Relaxed crystal structures

CaGeO3 (Pnma), relaxed in PBEsol:
{"group": "Pnma", "cell": {"a": 5.304, "b": 7.454, "c": 5.259}, "sites": [["Ge", "4a", 0, 0, 0], ["Ca", "4c", 0.4592, 0.25, 0.0087], ["O", "4c", 0.515, 0.25, 0.5737], ["O", "8d", 0.2117, 0.0384, 0.2896]]}

AgTaO3 (Pnma), relaxed in PBEsol:
{"group": "Pnma", "cell": {"a": 5.571, "b": 7.819, "c": 5.485}, "sites": [["Ta", "4a", 0, 0, 0], ["Ag", "4c", 0.4894, 0.25, 0.0026], ["O", "4c", 0.5107, 0.25, 0.5671], ["O", "8d", 0.2176, 0.0338, 0.2836]]}

MgTeO3 (Pnma), relaxed in PBEsol:
{"group": "Pnma", "cell": {"a": 5.955, "b": 7.548, "c": 5.295}, "sites": [["Mg", "4a", 0, 0, 0], ["Te", "4c", 0.4808, 0.25, 0.0117], ["O", "4c", 0.5542, 0.25, 0.6593], ["O", "8d", 0.1784, 0.0655, 0.3544]]}

SrCeO3 (Pnma), relaxed in PBEsol:
{"group": "Pnma", "cell": {"a": 6.13, "b": 8.541, "c": 5.97}, "sites": [["Ce", "4a", 0, 0, 0], ["Sr", "4c", 0.4519, 0.25, 0.0146], ["O", "4c", 0.5471, 0.25, 0.6106], ["O", "8d", 0.2023, 0.0602, 0.2977]]}
